Relaxed structures from a DFT study of Ti on Ni's site at the 1/2⟨110⟩ edge dislocation in Ni (Fm-3m)

They can include metastable forms and reference structures, such as a clean host or a free molecule. Learned potentials proposed many of the starting structures, and made any amorphous part.

The defect in the dipole's cell (Ni743Ti, net moment 474.9 μB), relaxed in RPBE with the first 504 atoms held:
744
Lattice="39.1815 0 0 0.065 24.6281 2.177 0 0 8.7077" pbc="T T T"
Ni 5.108 1.244 0.644
Ni 7.734 1.296 0.631
Ni 10.379 1.299 0.629
Ni 13.014 1.258 0.639
Ni 28.683 6.847 0.636
Ni 23.668 6.92 0.636
Ni 26.174 6.865 0.636
Ni 31.193 6.863 0.636
Ni 33.701 6.915 0.635
Ni 21.172 7.009 0.636
Ni 36.202 7.001 0.634
Ni 18.698 7.128 0.649
Ni 38.684 7.111 0.64
Ni 31.269 0.728 0.726
Ni 33.866 0.796 0.716
Ni 36.464 0.9 0.699
Ni 18.248 1.038 0.679
Ni 39.068 1.021 0.682
Ni 2.495 1.144 0.663
Ni 15.633 1.165 0.658
Ni 1.95 7.242 0.672
Ni 16.267 7.271 0.694
Ni 4.35 7.377 0.751
Ni 13.881 7.39 0.792
Ni 6.726 7.414 0.866
Ni 9.112 7.386 0.933
Ni 11.504 7.396 0.901
Ni 17.029 3.124 1.344
Ni 3.725 3.226 1.322
Ni 14.4 3.247 1.309
Ni 6.372 3.305 1.284
Ni 9.052 3.316 1.261
Ni 11.738 3.307 1.273
Ni 24.807 2.797 1.403
Ni 27.382 2.752 1.409
Ni 29.956 2.751 1.409
Ni 32.53 2.794 1.404
Ni 22.227 2.881 1.39
Ni 35.106 2.874 1.392
Ni 19.637 2.994 1.37
Ni 37.691 2.981 1.375
Ni 1.107 3.103 1.352
Ni 29.931 8.911 1.356
Ni 32.411 8.943 1.363
Ni 34.887 9.013 1.372
Ni 37.35 9.117 1.386
Ni 0.614 9.246 1.412
Ni 17.6 9.268 1.424
Ni 34.765 15.207 1.408
Ni 3.046 9.382 1.454
Ni 15.171 9.404 1.471
Ni 5.475 9.473 1.51
Ni 12.743 9.474 1.529
Ni 37.196 15.342 1.452
Ni 0.458 15.472 1.48
Ni 2.919 15.581 1.495
Ni 5.393 15.655 1.505
Ni 7.874 15.692 1.512
Ni 10.355 15.694 1.513
Ni 12.835 15.663 1.506
Ni 7.901 9.487 1.557
Ni 10.321 9.48 1.565
Ni 7.706 5.32 1.839
Ni 10.4 5.315 1.826
Ni 4.979 5.29 1.928
Ni 13.115 5.297 1.888
Ni 18.449 5.08 2.047
Ni 2.304 5.186 2.016
Ni 15.824 5.208 1.991
Ni 26.131 4.813 2.101
Ni 28.675 4.793 2.104
Ni 31.219 4.811 2.102
Ni 23.583 4.872 2.093
Ni 33.765 4.868 2.095
Ni 21.026 4.964 2.076
Ni 36.318 4.956 2.081
Ni 38.884 5.065 2.058
Ni 33.618 11.035 2.101
Ni 36.073 11.129 2.122
Ni 38.519 11.255 2.146
Ni 6.521 23.87 2.143
Ni 9.123 23.899 2.14
Ni 11.729 23.88 2.143
Ni 1.777 11.389 2.175
Ni 4.22 11.498 2.208
Ni 13.998 11.509 2.219
Ni 6.668 11.551 2.242
Ni 35.863 17.345 2.189
Ni 38.304 17.478 2.225
Ni 1.602 17.592 2.234
Ni 4.101 17.68 2.233
Ni 6.608 17.737 2.232
Ni 11.627 17.743 2.233
Ni 9.118 17.758 2.233
Ni 32.679 23.351 2.227
Ni 35.293 23.446 2.207
Ni 37.903 23.568 2.189
Ni 1.325 23.69 2.171
Ni 3.924 23.797 2.155
Ni 14.329 23.814 2.152
Ni 9.111 11.559 2.261
Ni 11.552 11.55 2.251
Ni 1.19 1.083 2.85
Ni 16.941 1.103 2.846
Ni 3.801 1.199 2.83
Ni 14.324 1.217 2.825
Ni 6.419 1.277 2.813
Ni 9.055 1.302 2.806
Ni 11.7 1.285 2.81
Ni 29.938 6.85 2.813
Ni 24.92 6.888 2.813
Ni 27.428 6.852 2.813
Ni 32.447 6.885 2.813
Ni 22.418 6.961 2.812
Ni 34.953 6.954 2.812
Ni 19.931 7.065 2.817
Ni 37.446 7.053 2.812
Ni 0.732 7.174 2.829
Ni 17.476 7.196 2.843
Ni 34.812 13.142 2.85
Ni 29.968 0.711 2.905
Ni 32.568 0.757 2.899
Ni 35.164 0.845 2.885
Ni 37.765 0.959 2.868
Ni 3.156 7.313 2.882
Ni 15.07 7.342 2.914
Ni 37.253 13.266 2.881
Ni 0.512 13.399 2.909
Ni 2.961 13.516 2.931
Ni 5.305 19.762 2.947
Ni 7.85 19.805 2.942
Ni 10.393 19.809 2.942
Ni 12.938 19.773 2.947
Ni 5.539 7.412 2.986
Ni 12.693 7.405 3.028
Ni 5.42 13.593 2.951
Ni 7.882 13.627 2.967
Ni 10.342 13.628 2.97
Ni 12.802 13.6 2.956
Ni 36.792 19.465 3.01
Ni 0.195 19.583 2.977
Ni 2.755 19.685 2.958
Ni 7.917 7.398 3.088
Ni 10.31 7.385 3.107
Ni 34.149 19.347 3.078
Ni 7.709 3.316 3.446
Ni 10.396 3.313 3.439
Ni 38.988 3.041 3.541
Ni 18.335 3.058 3.535
Ni 2.413 3.166 3.515
Ni 15.718 3.189 3.505
Ni 5.044 3.275 3.48
Ni 13.074 3.287 3.467
Ni 31.171 8.923 3.536
Ni 33.65 8.973 3.544
Ni 28.669 2.746 3.586
Ni 23.518 2.835 3.574
Ni 26.095 2.769 3.584
Ni 31.243 2.767 3.585
Ni 33.817 2.83 3.576
Ni 20.934 2.935 3.558
Ni 36.397 2.925 3.561
Ni 36.121 9.061 3.555
Ni 38.576 9.179 3.574
Ni 1.832 9.315 3.608
Ni 16.385 9.34 3.623
Ni 35.98 15.273 3.609
Ni 38.416 15.409 3.645
Ni 3.975 21.765 3.647
Ni 6.55 21.832 3.638
Ni 11.697 21.841 3.638
Ni 14.274 21.78 3.647
Ni 9.123 21.859 3.636
Ni 4.26 9.437 3.658
Ni 13.957 9.45 3.677
Ni 6.689 9.487 3.714
Ni 9.111 9.482 3.743
Ni 11.531 9.481 3.729
Ni 1.686 15.53 3.666
Ni 4.155 15.623 3.677
Ni 6.633 15.678 3.686
Ni 9.115 15.697 3.69
Ni 11.595 15.683 3.687
Ni 35.373 21.423 3.711
Ni 37.983 21.548 3.684
Ni 1.394 21.666 3.663
Ni 9.055 5.318 4.001
Ni 11.751 5.312 4.023
Ni 6.346 5.315 4.052
Ni 14.48 5.262 4.12
Ni 19.742 5.019 4.241
Ni 37.598 5.008 4.248
Ni 0.997 5.125 4.218
Ni 17.145 5.144 4.201
Ni 3.63 5.245 4.156
Ni 24.858 4.838 4.275
Ni 27.404 4.798 4.28
Ni 29.947 4.797 4.28
Ni 32.491 4.835 4.277
Ni 22.306 4.915 4.263
Ni 35.04 4.909 4.266
Ni 32.387 11.005 4.269
Ni 34.847 11.077 4.288
Ni 37.297 11.19 4.31
Ni 0.557 11.322 4.337
Ni 34.66 17.274 4.329
Ni 2.625 23.747 4.339
Ni 5.222 23.839 4.325
Ni 15.63 23.765 4.337
Ni 7.821 23.89 4.318
Ni 10.426 23.895 4.318
Ni 13.029 23.852 4.323
Ni 2.998 11.449 4.368
Ni 5.444 11.532 4.402
Ni 12.774 11.536 4.413
Ni 15.22 11.467 4.377
Ni 7.89 11.559 4.431
Ni 10.331 11.557 4.436
Ni 37.078 17.414 4.389
Ni 0.359 17.538 4.409
Ni 2.849 17.64 4.411
Ni 5.354 17.713 4.409
Ni 12.881 17.723 4.41
Ni 7.863 17.752 4.409
Ni 10.373 17.755 4.41
Ni 33.986 23.393 4.394
Ni 36.598 23.506 4.375
Ni 39.206 23.63 4.357
Ni 18.248 1.038 5.032
Ni 39.068 1.021 5.036
Ni 2.495 1.144 5.017
Ni 5.109 1.244 4.998
Ni 15.633 1.165 5.012
Ni 7.734 1.296 4.985
Ni 10.379 1.299 4.983
Ni 13.014 1.258 4.993
Ni 28.683 6.847 4.99
Ni 23.668 6.92 4.989
Ni 26.174 6.865 4.99
Ni 31.193 6.863 4.99
Ni 33.701 6.915 4.989
Ni 21.172 7.009 4.99
Ni 36.202 7.001 4.988
Ni 18.698 7.128 5.003
Ni 38.684 7.111 4.994
Ni 1.95 7.242 5.026
Ni 16.267 7.271 5.048
Ni 33.589 13.097 5.01
Ni 36.033 13.2 5.043
Ni 31.269 0.728 5.08
Ni 33.866 0.796 5.069
Ni 36.464 0.9 5.053
Ni 4.35 7.376 5.105
Ni 13.881 7.39 5.146
Ni 38.473 13.333 5.073
Ni 1.735 13.461 5.097
Ni 4.189 13.56 5.118
Ni 6.651 13.615 5.137
Ni 9.112 13.63 5.148
Ni 11.572 13.618 5.142
Ni 14.032 13.571 5.123
Ni 1.477 19.636 5.143
Ni 4.031 19.727 5.128
Ni 6.578 19.788 5.12
Ni 9.122 19.812 5.119
Ni 11.665 19.796 5.121
Ni 6.726 7.414 5.22
Ni 35.48 19.403 5.214
Ni 38.089 19.525 5.168
Ni 9.112 7.386 5.287
Ni 11.504 7.395 5.255
Ni 6.372 3.305 5.638
Ni 9.051 3.316 5.615
Ni 11.738 3.307 5.626
Ni 22.227 2.881 5.744
Ni 35.106 2.874 5.746
Ni 19.637 2.994 5.724
Ni 37.691 2.981 5.728
Ni 1.107 3.103 5.706
Ni 17.029 3.124 5.698
Ni 3.725 3.226 5.675
Ni 14.4 3.247 5.663
Ni 29.931 8.911 5.71
Ni 32.411 8.943 5.716
Ni 34.887 9.013 5.726
Ni 37.35 9.117 5.739
Ni 24.807 2.797 5.757
Ni 27.382 2.752 5.762
Ni 29.956 2.751 5.763
Ni 32.53 2.794 5.758
Ni 0.614 9.246 5.765
Ni 17.6 9.268 5.778
Ni 3.046 9.382 5.808
Ni 15.171 9.404 5.825
Ni 34.765 15.207 5.761
Ni 37.196 15.342 5.806
Ni 0.458 15.472 5.834
Ni 2.919 15.581 5.849
Ni 0.1 21.609 5.85
Ni 2.686 21.719 5.832
Ni 5.263 21.803 5.819
Ni 12.985 21.815 5.818
Ni 7.837 21.851 5.813
Ni 10.41 21.855 5.814
Ni 5.475 9.473 5.864
Ni 7.901 9.487 5.911
Ni 10.321 9.48 5.919
Ni 12.743 9.474 5.883
Ni 5.393 15.655 5.858
Ni 7.874 15.692 5.866
Ni 10.355 15.694 5.867
Ni 12.835 15.663 5.86
Ni 34.06 21.365 5.905
Ni 36.681 21.485 5.874
Ni 7.706 5.32 6.193
Ni 10.4 5.315 6.18
Ni 13.115 5.297 6.241
Ni 15.824 5.208 6.345
Ni 4.98 5.29 6.282
Ni 23.583 4.872 6.447
Ni 33.765 4.868 6.449
Ni 21.026 4.964 6.43
Ni 36.318 4.956 6.435
Ni 18.449 5.08 6.401
Ni 38.884 5.065 6.412
Ni 2.304 5.186 6.37
Ni 26.131 4.813 6.455
Ni 28.675 4.793 6.458
Ni 31.219 4.811 6.456
Ni 33.618 11.035 6.455
Ni 36.073 11.129 6.476
Ni 38.519 11.255 6.5
Ni 1.777 11.389 6.529
Ni 35.863 17.345 6.543
Ni 37.903 23.568 6.542
Ni 1.325 23.69 6.525
Ni 3.924 23.797 6.508
Ni 14.329 23.814 6.506
Ni 6.521 23.87 6.497
Ni 9.123 23.899 6.494
Ni 11.729 23.88 6.496
Ni 4.22 11.498 6.562
Ni 13.998 11.509 6.572
Ni 6.668 11.551 6.596
Ni 9.111 11.559 6.614
Ni 11.552 11.55 6.605
Ni 38.304 17.478 6.579
Ni 1.602 17.592 6.588
Ni 4.101 17.68 6.587
Ni 6.608 17.737 6.586
Ni 11.627 17.743 6.587
Ni 9.118 17.758 6.587
Ni 32.679 23.351 6.581
Ni 35.293 23.446 6.561
Ni 35.164 0.845 7.239
Ni 37.765 0.959 7.222
Ni 1.19 1.083 7.204
Ni 16.941 1.103 7.2
Ni 3.801 1.199 7.184
Ni 14.324 1.217 7.179
Ni 6.419 1.277 7.167
Ni 9.056 1.302 7.16
Ni 11.699 1.285 7.164
Ni 29.938 6.85 7.167
Ni 24.92 6.888 7.167
Ni 27.428 6.852 7.167
Ni 32.447 6.885 7.167
Ni 22.418 6.961 7.166
Ni 34.953 6.954 7.166
Ni 19.931 7.065 7.171
Ni 37.446 7.053 7.167
Ni 0.732 7.174 7.183
Ni 17.476 7.196 7.197
Ni 3.156 7.313 7.236
Ni 34.812 13.142 7.204
Ni 37.253 13.266 7.235
Ni 29.968 0.711 7.259
Ni 32.568 0.757 7.253
Ni 15.07 7.342 7.268
Ni 5.539 7.412 7.34
Ni 0.512 13.399 7.263
Ni 2.961 13.516 7.285
Ni 5.42 13.593 7.305
Ni 7.882 13.627 7.321
Ni 10.342 13.628 7.324
Ni 12.802 13.6 7.31
Ni 0.195 19.583 7.331
Ni 2.755 19.685 7.312
Ni 5.305 19.762 7.3
Ni 7.85 19.805 7.296
Ni 10.393 19.809 7.296
Ni 12.938 19.773 7.301
Ni 7.917 7.398 7.442
Ni 12.694 7.405 7.382
Ni 34.149 19.347 7.432
Ni 36.792 19.465 7.364
Ni 10.31 7.385 7.461
Ni 5.044 3.275 7.834
Ni 7.709 3.316 7.8
Ni 10.396 3.314 7.793
Ni 13.074 3.287 7.821
Ni 28.669 2.746 7.94
Ni 23.518 2.835 7.928
Ni 26.095 2.769 7.938
Ni 31.243 2.767 7.939
Ni 33.817 2.83 7.93
Ni 20.934 2.935 7.912
Ni 36.397 2.925 7.915
Ni 38.988 3.041 7.895
Ni 18.335 3.058 7.889
Ni 2.413 3.167 7.869
Ni 15.718 3.19 7.859
Ni 31.171 8.923 7.89
Ni 33.65 8.973 7.898
Ni 36.121 9.061 7.909
Ni 38.576 9.179 7.928
Ni 1.832 9.315 7.962
Ni 16.385 9.34 7.977
Ni 4.26 9.437 8.012
Ni 13.957 9.45 8.031
Ni 35.98 15.273 7.963
Ni 38.416 15.409 7.999
Ni 1.686 15.53 8.02
Ni 4.155 15.623 8.031
Ni 6.633 15.678 8.04
Ni 9.115 15.697 8.045
Ni 11.595 15.683 8.042
Ni 37.984 21.548 8.038
Ni 1.394 21.666 8.017
Ni 3.975 21.765 8.001
Ni 6.55 21.832 7.992
Ni 11.697 21.841 7.992
Ni 14.274 21.78 8.001
Ni 9.123 21.859 7.99
Ni 6.689 9.487 8.068
Ni 9.111 9.482 8.098
Ni 11.531 9.481 8.083
Ni 35.373 21.423 8.065
Ni 6.346 5.315 8.406
Ni 9.054 5.318 8.355
Ni 11.751 5.312 8.377
Ni 3.63 5.245 8.51
Ni 14.48 5.262 8.474
Ni 24.858 4.838 8.629
Ni 27.404 4.798 8.634
Ni 29.947 4.797 8.635
Ni 32.491 4.835 8.631
Ni 22.306 4.915 8.617
Ni 35.04 4.909 8.62
Ni 19.742 5.019 8.595
Ni 37.598 5.008 8.602
Ni 0.997 5.125 8.572
Ni 17.145 5.144 8.556
Ni 32.387 11.005 8.623
Ni 34.847 11.077 8.642
Ni 37.297 11.19 8.664
Ni 0.557 11.322 8.691
Ni 2.998 11.449 8.722
Ni 15.22 11.467 8.731
Ni 34.66 17.274 8.683
Ni 37.078 17.414 8.743
Ni 33.986 23.393 8.749
Ni 36.598 23.506 8.729
Ni 39.206 23.63 8.711
Ni 2.625 23.747 8.694
Ni 5.222 23.839 8.679
Ni 15.63 23.765 8.691
Ni 7.821 23.89 8.672
Ni 10.426 23.895 8.672
Ni 13.029 23.852 8.677
Ni 5.444 11.532 8.757
Ni 12.774 11.536 8.767
Ni 7.89 11.559 8.785
Ni 10.331 11.557 8.79
Ni 0.359 17.538 8.763
Ni 2.85 17.64 8.765
Ni 5.354 17.713 8.763
Ni 12.881 17.723 8.764
Ni 7.863 17.752 8.763
Ni 10.373 17.755 8.764
Ni 33.589 13.097 9.364
Ni 36.033 13.2 9.397
Ni 38.473 13.333 9.427
Ni 1.735 13.461 9.452
Ni 4.189 13.56 9.472
Ni 6.651 13.615 9.491
Ni 9.112 13.63 9.502
Ni 11.572 13.618 9.496
Ni 14.032 13.571 9.477
Ni 38.089 19.525 9.522
Ni 1.477 19.636 9.497
Ni 4.031 19.727 9.482
Ni 6.578 19.788 9.475
Ni 9.121 19.812 9.473
Ni 11.665 19.796 9.475
Ni 35.48 19.403 9.569
Ni 36.681 21.485 10.228
Ni 0.1 21.609 10.204
Ni 2.686 21.719 10.186
Ni 5.263 21.803 10.173
Ni 12.985 21.815 10.173
Ni 7.837 21.851 10.168
Ni 10.41 21.855 10.168
Ni 34.06 21.365 10.259
Ni 26.062 0.735 0.725
Ni 28.668 0.709 0.729
Ni 23.459 0.805 0.715
Ni 20.856 0.912 0.698
Ni 25.071 15.127 1.342
Ni 32.338 15.125 1.35
Ni 24.97 8.946 1.365
Ni 27.45 8.911 1.357
Ni 22.498 9.019 1.376
Ni 20.04 9.128 1.393
Ni 22.628 15.198 1.401
Ni 20.202 15.344 1.448
Ni 17.762 15.485 1.477
Ni 15.305 15.594 1.494
Ni 28.727 17.22 1.932
Ni 26.335 17.195 1.972
Ni 31.101 17.194 1.987
Ni 23.775 11.041 2.104
Ni 26.235 10.987 2.085
Ni 28.695 10.974 2.074
Ni 31.156 10.986 2.083
Ni 21.321 11.135 2.128
Ni 33.47 17.215 2.101
Ti 23.929 17.293 2.091
Ni 18.88 11.271 2.152
Ni 16.441 11.409 2.183
Ni 21.511 17.337 2.187
Ni 19.077 17.491 2.224
Ni 16.621 17.608 2.234
Ni 14.132 17.693 2.233
Ni 27.413 23.317 2.241
Ni 30.052 23.308 2.239
Ni 24.775 23.364 2.228
Ni 22.153 23.46 2.208
Ni 19.54 23.581 2.188
Ni 16.931 23.709 2.169
Ni 27.477 13.049 2.788
Ni 29.919 13.045 2.788
Ni 25.033 13.072 2.815
Ni 32.365 13.066 2.815
Ni 27.364 0.715 2.905
Ni 24.76 0.763 2.898
Ni 22.159 0.855 2.885
Ni 19.552 0.974 2.866
Ni 22.588 13.147 2.852
Ni 20.15 13.278 2.882
Ni 17.708 13.416 2.91
Ni 15.26 13.53 2.934
Ni 20.644 19.477 3.022
Ni 18.05 19.6 2.985
Ni 15.487 19.702 2.96
Ni 23.303 19.409 3.136
Ni 26.005 19.292 3.182
Ni 28.722 19.288 3.219
Ni 31.427 19.288 3.182
Ni 26.21 8.925 3.537
Ni 28.69 8.908 3.532
Ni 23.733 8.978 3.546
Ni 26.276 15.129 3.494
Ni 28.701 15.124 3.476
Ni 31.123 15.117 3.501
Ni 21.267 9.07 3.56
Ni 18.818 9.197 3.583
Ni 23.851 15.155 3.564
Ni 33.551 15.156 3.557
Ni 21.429 15.285 3.606
Ni 18.989 15.422 3.642
Ni 16.538 15.546 3.664
Ni 14.071 15.634 3.678
Ni 32.739 21.32 3.747
Ni 22.044 21.459 3.722
Ni 19.45 21.563 3.688
Ni 16.856 21.684 3.665
Ni 24.724 21.345 3.755
Ni 27.387 21.294 3.782
Ni 30.07 21.288 3.779
Ni 27.515 17.218 4.12
Ni 29.906 17.211 4.125
Ni 25.135 17.185 4.236
Ni 32.283 17.189 4.22
Ni 25.005 11.008 4.27
Ni 27.465 10.979 4.254
Ni 29.925 10.977 4.254
Ni 22.547 11.082 4.292
Ni 20.099 11.203 4.315
Ni 17.66 11.342 4.343
Ni 22.73 17.292 4.342
Ni 20.32 17.425 4.384
Ni 17.864 17.554 4.409
Ni 15.38 17.655 4.412
Ni 26.092 23.333 4.411
Ni 28.731 23.305 4.418
Ni 31.368 23.322 4.412
Ni 23.462 23.405 4.395
Ni 20.839 23.525 4.38
Ni 18.232 23.647 4.357
Ni 28.698 13.046 4.961
Ni 23.81 13.089 5.021
Ni 26.255 13.058 4.975
Ni 31.141 13.051 4.976
Ni 21.369 13.21 5.044
Ni 26.061 0.734 5.079
Ni 28.666 0.707 5.082
Ni 23.459 0.804 5.068
Ni 20.857 0.91 5.052
Ni 18.929 13.347 5.073
Ni 16.485 13.478 5.099
Ni 14.212 19.742 5.13
Ni 16.766 19.654 5.147
Ni 21.95 19.419 5.238
Ni 19.341 19.54 5.179
Ni 24.661 19.314 5.322
Ni 32.792 19.306 5.309
Ni 27.376 19.29 5.386
Ni 30.069 19.285 5.388
Ni 24.971 8.946 5.718
Ni 27.449 8.913 5.71
Ni 22.498 9.018 5.729
Ni 20.04 9.131 5.746
Ni 25.067 15.13 5.709
Ni 27.491 15.125 5.658
Ni 29.911 15.119 5.66
Ni 32.336 15.126 5.704
Ni 22.637 15.215 5.763
Ni 20.206 15.351 5.802
Ni 17.765 15.487 5.832
Ni 15.306 15.595 5.849
Ni 15.563 21.736 5.832
Ni 26.046 21.307 5.942
Ni 31.409 21.295 5.943
Ni 23.383 21.371 5.905
Ni 20.753 21.499 5.884
Ni 18.152 21.626 5.853
Ni 28.726 21.289 5.962
Ni 26.33 17.206 6.341
Ni 28.711 17.221 6.286
Ni 31.096 17.194 6.34
Ni 26.235 10.99 6.438
Ni 28.695 10.975 6.428
Ni 31.156 10.986 6.436
Ni 23.933 17.223 6.443
Ni 23.775 11.037 6.46
Ni 21.322 11.139 6.48
Ni 18.878 11.27 6.504
Ni 16.44 11.409 6.536
Ni 33.47 17.216 6.455
Ni 21.52 17.349 6.532
Ni 19.536 23.583 6.546
Ni 16.93 23.709 6.524
Ni 19.097 17.491 6.578
Ni 16.626 17.608 6.587
Ni 14.132 17.693 6.587
Ni 27.407 23.312 6.593
Ni 30.051 23.307 6.593
Ni 24.773 23.362 6.577
Ni 22.155 23.454 6.563
Ni 27.479 13.049 7.14
Ni 29.92 13.045 7.142
Ni 22.158 0.854 7.238
Ni 19.554 0.973 7.219
Ni 22.587 13.149 7.208
Ni 25.034 13.072 7.174
Ni 32.365 13.066 7.169
Ni 20.145 13.273 7.234
Ni 27.364 0.715 7.258
Ni 24.76 0.764 7.252
Ni 17.707 13.415 7.264
Ni 15.259 13.53 7.288
Ni 18.052 19.599 7.338
Ni 15.488 19.701 7.314
Ni 20.647 19.474 7.384
Ni 26.03 19.305 7.534
Ni 31.426 19.287 7.536
Ni 23.312 19.353 7.456
Ni 28.721 19.288 7.574
Ni 28.703 15.123 7.831
Ni 26.209 8.924 7.89
Ni 28.69 8.908 7.886
Ni 23.733 8.977 7.9
Ni 21.267 9.069 7.913
Ni 18.817 9.196 7.937
Ni 26.283 15.124 7.855
Ni 31.124 15.117 7.854
Ni 23.853 15.167 7.915
Ni 33.552 15.156 7.91
Ni 21.417 15.269 7.96
Ni 18.986 15.42 7.996
Ni 16.536 15.545 8.018
Ni 14.07 15.634 8.031
Ni 19.453 21.56 8.044
Ni 16.857 21.683 8.019
Ni 27.384 21.297 8.135
Ni 30.07 21.289 8.133
Ni 32.739 21.32 8.101
Ni 22.074 21.426 8.072
Ni 24.71 21.35 8.09
Ni 25.131 17.217 8.54
Ni 27.513 17.216 8.478
Ni 29.907 17.212 8.477
Ni 25.004 11.006 8.625
Ni 27.467 10.974 8.606
Ni 29.926 10.975 8.607
Ni 22.547 11.08 8.646
Ni 32.284 17.189 8.572
Ni 22.725 17.259 8.647
Ni 20.096 11.195 8.667
Ni 17.659 11.341 8.697
Ni 20.319 17.419 8.74
Ni 23.462 23.405 8.75
Ni 20.847 23.515 8.729
Ni 18.234 23.646 8.711
Ni 17.865 17.552 8.76
Ni 15.38 17.654 8.764
Ni 26.089 23.333 8.765
Ni 28.73 23.305 8.771
Ni 31.368 23.322 8.765
Ni 26.264 13.04 9.326
Ni 28.702 13.043 9.314
Ni 31.142 13.05 9.33
Ni 23.81 13.102 9.365
Ni 21.358 13.186 9.393
Ni 18.926 13.345 9.427
Ni 16.484 13.477 9.453
Ni 19.346 19.536 9.533
Ni 14.212 19.742 9.483
Ni 16.768 19.653 9.501
Ni 21.985 19.401 9.593
Ni 27.381 19.294 9.747
Ni 30.07 19.286 9.741
Ni 32.793 19.306 9.662
Ni 24.709 19.364 9.66
Ni 27.497 15.115 10.012
Ni 29.914 15.117 10.013
Ni 20.763 21.491 10.231
Ni 18.154 21.624 10.206
Ni 15.564 21.736 10.185
Ni 26.059 21.323 10.308
Ni 28.729 21.292 10.316
Ni 31.409 21.295 10.296
Ni 23.389 21.383 10.267
